Relaxed structures: P21/m TaS3(10-2) on P42/mnm SnO2(110)

1 cell of TaS3(10-2) on 3 of SnO2(110), with [010] along [001]; the film is strained by −0.7% and −4.3% in the plane and +1.9% along its normal. The learned potential PET-MAD placed the film on the substrate, for up to three pairs of terminations. DFT then relaxed up to 6 Å on each side of the interface, with the rest of the substrate held and the rest of the film rigid, and the same atoms of each slab alone.

The interface (72 O, 36 S, 36 Sn and 12 Ta atoms), relaxed in r2SCAN+rVV10:
156
Lattice="3.2048 0 0 0 20.1608 0 0 0 48" pbc="T T F"
O 3.204 0 6.773
O 3.204 6.721 6.773
O 3.204 13.441 6.773
O 1.602 2.111 7.946
O 1.602 4.6 7.944
Sn 1.602 6.716 7.938
O 1.602 8.831 7.946
O 1.602 11.32 7.944
Sn 1.602 13.437 7.938
O 1.602 15.552 7.946
O 1.602 18.04 7.944
Sn 1.602 20.157 7.938
Sn 3.204 3.356 8.209
Sn 3.204 10.076 8.209
Sn 3.204 16.796 8.209
O 0.001 6.716 9.386
O 0.001 13.437 9.386
O 0.001 20.157 9.386
O 3.204 3.359 10.202
O 3.204 10.08 10.202
O 3.204 16.8 10.202
Sn 0 6.718 11.432
Sn 0 13.438 11.432
Sn 0 20.158 11.432
O 1.603 1.313 11.479
Sn 1.602 3.358 11.522
O 1.602 5.403 11.48
O 1.603 8.033 11.479
Sn 1.602 10.078 11.522
O 1.602 12.123 11.48
O 1.603 14.753 11.479
Sn 1.602 16.798 11.522
O 1.602 18.843 11.48
O 0 3.36 12.778
O 0 10.08 12.778
O 0 16.801 12.778
O 0 0 13.526
O 0 6.72 13.526
O 0 13.441 13.526
Sn 1.602 0 14.832
O 1.602 2.054 14.832
Sn 0 3.36 14.832
O 1.602 4.666 14.832
Sn 1.602 6.72 14.832
O 1.602 8.774 14.832
Sn 0 10.08 14.832
O 1.602 11.386 14.832
Sn 1.602 13.441 14.832
O 1.602 15.495 14.832
Sn 0 16.801 14.832
O 1.602 18.107 14.832
O 0 0 16.138
O 0 6.72 16.138
O 0 13.441 16.138
O 0 3.36 16.886
O 0 10.08 16.886
O 0 16.801 16.886
Sn 0 0 18.192
O 1.602 1.306 18.192
Sn 1.602 3.36 18.192
O 1.602 5.414 18.192
Sn 0 6.72 18.192
O 1.602 8.026 18.192
Sn 1.602 10.08 18.192
O 1.602 12.134 18.192
Sn 0 13.441 18.192
O 1.602 14.747 18.192
Sn 1.602 16.801 18.192
O 1.602 18.855 18.192
O 0 3.36 19.498
O 0 10.08 19.498
O 0 16.801 19.498
O 0 0 20.247
O 0 6.72 20.247
O 0 13.441 20.247
Sn 1.602 6.721 21.504
O 1.602 11.378 21.524
Sn 1.602 13.433 21.513
O 1.602 15.479 21.538
O 1.602 18.114 21.52
Sn 1.602 20.153 21.544
O 1.602 2.059 21.569
Sn 0 3.358 21.577
O 1.602 4.676 21.553
O 1.602 8.753 21.56
Sn 0 10.083 21.591
Sn 0 16.799 21.565
O 0 6.693 22.835
O 0 13.352 22.811
O 0 0.037 22.859
O 0 3.417 23.644
O 0 10.074 23.637
O 3.204 16.84 23.584
Sn 0 6.718 24.816
Sn 3.204 13.465 24.81
O 1.602 14.73 24.758
O 1.602 18.869 24.898
Sn 3.204 20.13 24.9
O 1.602 1.271 25.017
Sn 1.602 3.339 25.016
Sn 1.602 16.799 24.965
O 1.602 5.448 25.112
O 1.602 7.955 25.061
Sn 1.602 10.098 25.071
O 1.602 12.206 25.095
O 3.204 16.718 26.189
O 0 3.336 26.259
O 0 10.027 26.25
S 3.203 14.423 27.375
S 3.203 19.731 27.532
S 3.203 12.401 28.193
S 3.204 2.795 28.488
Ta 1.601 0.902 28.78
S 1.601 16.613 29.098
Ta 1.601 14.001 29.209
S 3.202 9.966 29.359
S 3.203 1.866 30.413
S 3.201 7.49 30.713
S 1.601 19.34 30.672
Ta 3.203 17.437 30.795
S 1.6 12.129 30.983
S 3.203 14.743 30.959
Ta 1.599 9.375 31.087
S 1.598 4.811 31.164
S 1.601 16.973 32.562
Ta 3.201 5.894 32.717
Ta 3.203 12.842 32.718
S 3.202 10.271 32.793
S 1.598 4.017 33.087
S 1.598 7.669 33.334
S 1.6 14.385 33.851
S 3.201 1.176 34.085
S 1.601 12.399 34.563
S 0 19.355 34.796
S 3.2 5.904 35.298
S 3.198 9.521 35.596
Ta 1.597 7.637 35.93
S 3.2 16.701 35.908
Ta 1.6 0.713 35.957
S 1.6 3.273 35.972
S 3.199 8.687 37.504
Ta 1.601 16.161 37.632
S 1.601 18.898 37.623
S 3.204 1.329 37.723
Ta 3.202 4.136 37.679
S 3.204 14.26 37.656
S 1.599 6.021 37.954
S 1.598 11.613 38.192
S 1.599 3.507 39.391
S 3.201 16.925 39.369
Ta 3.202 19.515 39.389
Ta 3.202 12.794 39.721
S 1.599 10.894 40.122
S 1.599 0.854 40.596
S 1.601 14.147 40.821
S 1.6 19.014 41.226

The strained slab of P21/m TaS3(10-2) alone (36 S and 12 Ta atoms), relaxed in r2SCAN+rVV10:
48
Lattice="3.2048 0 0 0 20.1608 0 0 0 26.88" pbc="T T F"
S 3.2 14.553 6.513
S 3.202 19.415 6.974
S 3.2 12.555 7.177
S 3.202 2.524 7.678
Ta 1.599 0.617 8.097
S 1.598 16.654 8.347
S 3.2 9.983 8.417
Ta 1.598 14.069 8.352
S 3.202 1.825 9.613
S 3.199 7.473 9.815
Ta 1.597 9.361 10.141
S 1.598 12.121 10.063
S 3.2 14.72 10.123
Ta 3.201 17.41 10.072
S 1.599 19.32 10.148
S 1.596 4.789 10.268
Ta 3.198 5.864 11.83
Ta 3.2 12.783 11.831
S 1.598 16.861 11.814
S 3.199 10.225 11.855
S 1.596 3.981 12.183
S 1.596 7.625 12.461
S 1.597 14.306 12.972
S 3.198 1.098 13.206
S 1.598 12.32 13.684
S 3.202 19.276 13.917
S 3.197 5.825 14.419
S 3.195 9.442 14.716
S 3.198 16.622 15.028
Ta 1.598 0.634 15.078
S 1.597 3.194 15.093
Ta 1.594 7.559 15.051
S 3.196 8.608 16.624
S 1.599 18.819 16.744
S 3.201 1.25 16.844
Ta 3.199 4.057 16.799
S 3.201 14.181 16.776
Ta 1.598 16.082 16.753
S 1.596 5.942 17.074
S 1.595 11.534 17.312
S 1.596 3.428 18.511
S 3.198 16.846 18.49
Ta 3.2 19.436 18.509
Ta 3.199 12.716 18.842
S 1.596 10.815 19.243
S 1.597 0.775 19.716
S 1.598 14.068 19.942
S 1.597 18.935 20.347

The interface (72 O, 36 S, 36 Sn and 12 Ta atoms), relaxed in r2SCAN+rVV10:
156
Lattice="3.2048 0 0 0 20.1608 0 0 0 50.4" pbc="T T F"
O 3.204 0 6.628
O 3.204 6.721 6.628
O 3.204 13.441 6.628
O 1.602 2.111 7.802
O 1.602 4.6 7.799
Sn 1.602 6.716 7.794
O 1.602 8.831 7.802
O 1.602 11.32 7.799
Sn 1.602 13.437 7.794
O 1.602 15.552 7.802
O 1.602 18.04 7.799
Sn 1.602 20.157 7.794
Sn 3.204 3.356 8.064
Sn 3.204 10.076 8.064
Sn 3.204 16.796 8.064
O 0.001 6.716 9.242
O 0.001 13.437 9.242
O 0.001 20.157 9.242
O 3.204 3.359 10.057
O 3.204 10.08 10.057
O 3.204 16.8 10.057
O 1.603 1.313 11.335
O 1.602 5.403 11.336
Sn 0 6.718 11.288
O 1.603 8.033 11.335
O 1.602 12.123 11.336
Sn 0 13.438 11.288
O 1.603 14.753 11.335
O 1.602 18.843 11.336
Sn 0 20.158 11.288
Sn 1.602 3.358 11.377
Sn 1.602 10.078 11.377
Sn 1.602 16.798 11.377
O 0 3.36 12.634
O 0 10.08 12.634
O 0 16.801 12.634
O 0 0 13.382
O 0 6.72 13.382
O 0 13.441 13.382
Sn 1.602 0 14.688
O 1.602 2.054 14.688
Sn 0 3.36 14.688
O 1.602 4.666 14.688
Sn 1.602 6.72 14.688
O 1.602 8.774 14.688
Sn 0 10.08 14.688
O 1.602 11.386 14.688
Sn 1.602 13.441 14.688
O 1.602 15.495 14.688
Sn 0 16.801 14.688
O 1.602 18.107 14.688
O 0 0 15.994
O 0 6.72 15.994
O 0 13.441 15.994
O 0 3.36 16.742
O 0 10.08 16.742
O 0 16.801 16.742
Sn 0 0 18.048
O 1.602 1.306 18.048
Sn 1.602 3.36 18.048
O 1.602 5.414 18.048
Sn 0 6.72 18.048
O 1.602 8.026 18.048
Sn 1.602 10.08 18.048
O 1.602 12.134 18.048
Sn 0 13.441 18.048
O 1.602 14.747 18.048
Sn 1.602 16.801 18.048
O 1.602 18.855 18.048
O 0 3.36 19.354
O 0 10.08 19.354
O 0 16.801 19.354
O 0 0 20.102
O 0 6.72 20.102
O 0 13.441 20.102
O 1.603 2.041 21.411
O 1.603 4.673 21.399
Sn 1.602 6.716 21.354
O 1.603 8.754 21.411
Sn 0 10.08 21.437
O 1.603 11.379 21.391
Sn 1.602 13.434 21.39
O 1.602 15.487 21.419
Sn 0 16.802 21.432
O 1.602 18.122 21.37
Sn 1.602 20.156 21.354
Sn 0 3.358 21.452
O 0 6.697 22.678
O 0 13.38 22.699
O 0 20.158 22.681
O 0 3.374 23.499
O 0 10.064 23.484
O 3.204 16.909 23.462
Sn 0 6.714 24.656
Sn 3.204 13.451 24.727
O 1.602 14.728 24.684
Sn 0 20.158 24.661
O 1.602 1.25 24.913
Sn 1.603 3.358 24.947
O 1.603 7.96 24.886
Sn 1.602 10.077 24.893
O 1.602 12.167 24.919
Sn 1.602 16.803 24.871
O 1.603 5.471 24.951
O 1.602 18.922 24.955
O 0 3.351 26.123
O 0 9.947 26.092
O 3.204 16.804 26.065
S 3.201 14.084 27.32
S 3.2 11.355 28.48
S 1.598 16.775 28.703
S 1.597 8.607 28.797
Ta 1.598 13.156 28.889
Ta 3.2 9.675 30.396
Ta 3.2 16.703 30.448
S 3.2 14.186 30.502
S 1.598 7.785 30.698
S 1.597 11.439 31.074
S 1.598 18.217 31.67
S 3.202 4.906 31.834
S 1.597 16.285 32.363
S 3.202 2.911 32.533
S 3.199 9.617 33.004
S 3.199 13.253 33.353
Ta 1.599 4.445 33.683
S 1.598 7.016 33.666
Ta 1.597 11.36 33.68
S 3.2 0.433 33.769
S 3.199 18.095 35.16
S 3.198 12.417 35.251
S 1.599 2.561 35.428
S 3.202 5.123 35.447
Ta 3.2 7.876 35.376
Ta 1.597 19.963 35.496
S 1.596 15.419 35.619
S 1.599 9.742 35.709
S 1.597 7.255 37.102
S 3.198 0.665 37.195
Ta 3.2 3.229 37.175
Ta 3.199 16.481 37.19
S 1.596 14.602 37.533
S 1.597 18.218 37.832
S 1.598 4.762 38.339
S 3.192 11.62 38.599
S 1.598 2.77 39.032
S 3.193 9.653 39.203
S 3.198 16.391 39.779
S 3.196 20.022 40.09
Ta 1.595 18.131 40.433
Ta 1.592 11.124 40.48
S 1.598 13.64 40.532
S 3.197 19.234 42
S 3.197 11.03 42.223
Ta 3.2 14.619 42.192
S 1.597 16.5 42.462
S 1.592 13.782 43.767

The strained slab of P21/m TaS3(10-2) alone (36 S and 12 Ta atoms), relaxed in r2SCAN+rVV10:
48
Lattice="3.2048 0 0 0 20.1608 0 0 0 30.24" pbc="T T F"
S 3.201 13.96 6.884
S 3.201 11.25 8.099
S 1.599 16.715 8.321
S 1.599 8.532 8.534
Ta 1.599 13.118 8.451
Ta 3.2 9.632 10.097
S 3.201 14.124 10.102
Ta 3.201 16.635 10.075
S 1.596 7.742 10.447
S 1.597 11.4 10.749
S 1.599 18.14 11.314
S 3.201 4.86 11.507
S 1.598 16.2 11.982
S 3.2 2.863 12.211
S 3.199 9.571 12.701
S 3.198 13.207 13.014
S 1.597 6.971 13.338
S 3.199 0.389 13.44
Ta 1.598 4.401 13.355
Ta 1.596 11.322 13.352
S 3.198 18.053 14.833
S 3.197 12.375 14.924
Ta 3.199 7.834 15.048
S 1.599 2.519 15.101
S 3.202 5.081 15.119
Ta 1.596 19.921 15.169
S 1.595 15.377 15.292
S 1.598 9.7 15.382
Ta 3.2 3.187 16.848
S 1.596 7.213 16.775
S 3.198 0.623 16.867
Ta 3.198 16.439 16.863
S 1.596 14.56 17.206
S 1.596 18.176 17.505
S 1.598 4.72 18.012
S 3.191 11.578 18.271
S 1.597 2.728 18.704
S 3.192 9.611 18.875
S 3.197 16.349 19.452
S 3.195 19.98 19.762
Ta 1.594 18.089 20.106
Ta 1.591 11.082 20.153
S 1.597 13.598 20.204
S 3.196 19.192 21.673
S 3.196 10.988 21.896
Ta 3.199 14.577 21.864
S 1.596 16.459 22.134
S 1.591 13.74 23.439
